Relaxed surfaces of PdAu5Zn2Mg2Al2 (P-3m1)

Miller indices refer to the conventional cell with roughly a = 4.5 Å, c = 11.0 Å. A slab's termination, or an adsorbate's site, needn't be the most stable one. Unless it was free, the lattice is the bulk crystal's, which may come from another functional.

A (11-20) slab (10 Al, 25 Au, 10 Mg, 5 Pd and 10 Zn atoms), relaxed in r2SCAN:
60
Lattice="7.7691 0 0 0 11.0054 0 0 0 23.291" pbc="T T F"
Mg 1.285 4.466 6.899
Mg 6.484 6.54 6.899
Au 3.885 5.503 7.036
Au 6.329 3.627 7.117
Au 1.44 7.379 7.117
Zn 6.458 0.953 7.238
Al 3.835 2.654 7.196
Al 3.934 8.351 7.196
Zn 1.311 10.052 7.238
Au 1.364 1.674 7.313
Au 6.405 9.332 7.313
Pd 3.885 0 7.46
Au 0 5.503 9.193
Al 7.69 2.721 9.297
Mg 5.148 4.586 9.345
Mg 2.621 6.42 9.345
Al 0.079 8.285 9.297
Au 2.498 3.636 9.419
Au 5.271 7.369 9.419
Pd 0 0 9.48
Zn 2.548 0.866 9.538
Au 5.11 1.81 9.498
Au 2.659 9.196 9.498
Zn 5.221 10.14 9.538
Pd 3.885 0 11.645
Zn 6.431 0.792 11.645
Au 1.143 1.853 11.645
Al 3.758 2.723 11.645
Au 6.413 3.532 11.645
Mg 1.213 4.644 11.645
Au 3.885 5.503 11.645
Mg 6.556 6.361 11.645
Au 1.356 7.473 11.645
Al 4.011 8.283 11.645
Au 6.626 9.152 11.645
Zn 1.338 10.213 11.645
Pd 0 0 13.811
Zn 2.548 0.866 13.753
Au 5.11 1.81 13.793
Au 2.659 9.196 13.793
Zn 5.221 10.14 13.753
Au 2.498 3.636 13.872
Mg 5.148 4.586 13.946
Mg 2.621 6.42 13.946
Au 5.271 7.369 13.872
Al 7.69 2.721 13.994
Al 0.079 8.285 13.994
Au 0 5.503 14.098
Pd 3.885 0 15.831
Au 1.364 1.674 15.978
Au 6.405 9.332 15.978
Zn 6.458 0.953 16.053
Al 3.835 2.654 16.095
Al 3.934 8.351 16.095
Zn 1.311 10.052 16.053
Au 6.329 3.627 16.174
Au 1.44 7.379 16.174
Au 3.885 5.503 16.255
Mg 1.285 4.466 16.392
Mg 6.484 6.54 16.392

A (01-14) slab (10 Al, 25 Au, 10 Mg, 5 Pd and 10 Zn atoms), relaxed in r2SCAN with the first 12 atoms held:
60
Lattice="4.4855 0 0 0 19.0408 0 0 0 23.4596" pbc="T T F"
Pd 0 0 11.73
Au 0 9.52 11.73
Mg 2.243 11.123 11.707
Au 0 12.75 11.65
Al 2.243 14.324 11.668
Au 0 15.915 11.663
Zn 2.243 17.483 11.689
Zn 2.243 1.558 11.771
Au 0 3.126 11.797
Al 2.243 4.717 11.791
Au 0 6.291 11.809
Mg 2.243 7.918 11.752
Mg 2.243 1.399 6.984
Mg 2.243 4.762 7.041
Zn 2.243 11.313 7.097
Au 0 6.58 7.154
Au 0 9.706 7.227
Zn 2.243 14.295 7.238
Au 0 2.952 7.315
Al 2.243 7.999 7.26
Au 0 15.819 7.286
Al 2.243 17.298 7.346
Au 0 18.805 7.256
Pd 0 12.716 7.478
Mg 0 4.719 9.38
Au 2.243 9.603 9.417
Al 0 11.157 9.445
Zn 0 14.386 9.448
Al 0 1.461 9.503
Au 2.243 3.066 9.483
Au 2.243 6.271 9.524
Mg 0 7.954 9.461
Au 2.243 12.787 9.482
Au 2.243 19.013 9.541
Pd 2.243 15.907 9.603
Zn 0 17.44 9.55
Au 2.243 0.028 13.919
Zn 0 1.601 13.909
Pd 2.243 3.134 13.857
Au 2.243 12.77 13.936
Zn 0 4.655 14.011
Au 2.243 6.254 13.978
Al 0 7.884 14.014
Au 2.243 9.438 14.042
Mg 0 11.087 13.998
Au 2.243 15.975 13.977
Al 0 17.58 13.956
Mg 0 14.322 14.08
Pd 0 6.325 15.982
Al 2.243 1.742 16.113
Au 0 16.089 16.145
Au 0 0.236 16.203
Au 0 3.222 16.173
Zn 2.243 4.746 16.222
Au 0 9.335 16.233
Al 2.243 11.042 16.199
Au 0 12.461 16.306
Zn 2.243 7.728 16.363
Mg 2.243 14.279 16.419
Mg 2.243 17.642 16.476

A (01-13) slab (16 Al, 40 Au, 16 Mg, 8 Pd and 16 Zn atoms), relaxed in r2SCAN:
96
Lattice="8.971 0 0 -2.2427 16.0289 0 0 0 24.9885" pbc="T T F"
Pd 0.009 0.346 7.747
Zn 2.227 1.677 7.744
Zn 6.845 1.807 7.699
Au 0.084 3.189 7.688
Au 4.542 3.169 7.84
Al 6.782 4.543 7.928
Al 2.329 4.553 7.973
Mg 2.234 7.706 8.047
Mg 6.89 7.716 8.01
Au 0.081 6.004 8.097
Au 4.558 6.07 8.05
Zn 4.566 0.666 8.312
Mg 2.437 10.994 8.444
Mg 6.683 10.952 8.443
Au 0.206 15.182 8.384
Au 4.559 9.092 8.514
Au 0.077 9.474 8.609
Au 0.055 12.414 8.837
Au 4.582 12.789 8.947
Al 6.797 14.227 9.019
Al 2.352 14.037 9.159
Au 4.557 15.798 9.404
Zn 0.159 1.471 9.914
Pd 2.406 2.885 10.143
Pd 6.793 2.854 10.202
Zn 0.114 4.235 10.202
Zn 4.597 4.375 10.227
Au 6.866 5.853 10.249
Au 2.307 5.876 10.33
Al 4.566 7.299 10.427
Al 0.095 7.455 10.354
Au 6.815 9 10.625
Au 2.279 9.123 10.625
Mg 4.576 10.696 10.78
Mg -0.018 10.784 11.049
Au 6.734 12.387 10.986
Au 2.157 16.025 11.003
Au 2.281 12.209 11.158
Mg 0.163 14.056 11.182
Mg 4.324 13.979 11.48
Au 6.747 15.392 11.564
Al 6.761 0.926 11.949
Al 2.181 1.026 11.911
Au 4.538 2.627 12.179
Au -0.075 2.634 12.325
Zn 2.219 4.104 12.383
Zn 6.732 4.242 12.38
Pd 0.063 5.721 12.386
Pd 4.423 5.576 12.603
Zn 6.725 7.055 12.609
Zn 2.266 7.192 12.605
Au 4.561 8.663 12.663
Au -0.053 8.67 12.81
Al 6.696 10.37 13.039
Al 2.304 10.271 13.078
Au 4.467 11.933 13.425
Mg 6.89 13.346 13.509
Mg 2.08 13.27 13.806
Au -0.039 15.117 13.831
Mg 4.503 0.513 13.94
Au 0.086 11.3 13.986
Au 4.48 14.939 14.003
Mg 8.88 0.601 14.208
Au 2.207 2.174 14.363
Au 6.641 2.297 14.364
Al 4.391 3.842 14.634
Al -0.081 3.998 14.561
Au 2.178 5.421 14.659
Au 6.591 5.444 14.74
Zn -0.111 6.922 14.762
Zn 4.371 7.061 14.786
Pd 2.08 8.411 14.845
Pd 6.663 8.442 14.787
Zn 4.326 9.826 15.075
Au 6.657 11.528 15.585
Al -0.109 13.289 15.829
Al 4.416 13.099 15.969
Au 6.632 14.537 16.042
Au 2.188 14.912 16.152
Au 4.409 1.823 16.38
Mg 2.048 0.303 16.545
Mg 6.774 0.345 16.545
Au -0.073 2.204 16.475
Au 2.037 12.144 16.605
Zn -0.08 10.631 16.676
Mg 2.252 3.591 16.941
Au -0.072 5.227 16.938
Au 4.404 5.293 16.892
Mg 6.567 3.58 16.978
Al 2.157 6.744 17.016
Al 6.675 6.754 17.061
Au -0.057 8.128 17.148
Zn 2.258 9.62 17.244
Pd 4.476 10.951 17.241
Au 4.402 8.108 17.3
Zn 6.611 9.49 17.29

A (10-10) slab (6 Al, 15 Au, 6 Mg, 3 Pd and 6 Zn atoms), relaxed in r2SCAN:
36
Lattice="4.4855 0 0 0 11.0054 0 0 0 24.6788" pbc="T T F"
Mg 0 4.473 7.059
Au 0 7.446 7.271
Zn 0 10.09 7.443
Au 0 1.702 7.486
Au 2.243 5.609 7.994
Al 2.243 2.805 8.244
Al 2.243 8.397 8.226
Pd 2.243 10.985 8.532
Mg 0 6.378 9.681
Au 0 3.588 9.807
Zn 0 0.807 9.894
Au 0 9.201 9.98
Mg 2.243 4.649 10.944
Au 2.243 7.459 10.941
Au 2.243 1.863 10.957
Zn 2.243 10.198 11.116
Pd 0 0 12.339
Al 0 2.74 12.287
Au 0 5.503 12.339
Al 0 8.265 12.391
Zn 2.243 0.807 13.563
Au 2.243 3.547 13.738
Mg 2.243 6.357 13.735
Au 2.243 9.143 13.721
Au 0 1.805 14.699
Zn 0 10.198 14.785
Au 0 7.418 14.872
Mg 0 4.628 14.998
Pd 2.243 0.02 16.147
Al 2.243 8.201 16.435
Al 2.243 2.609 16.452
Au 2.243 5.396 16.685
Zn 0 0.916 17.236
Au 0 9.303 17.193
Au 0 3.56 17.408
Mg 0 6.532 17.62
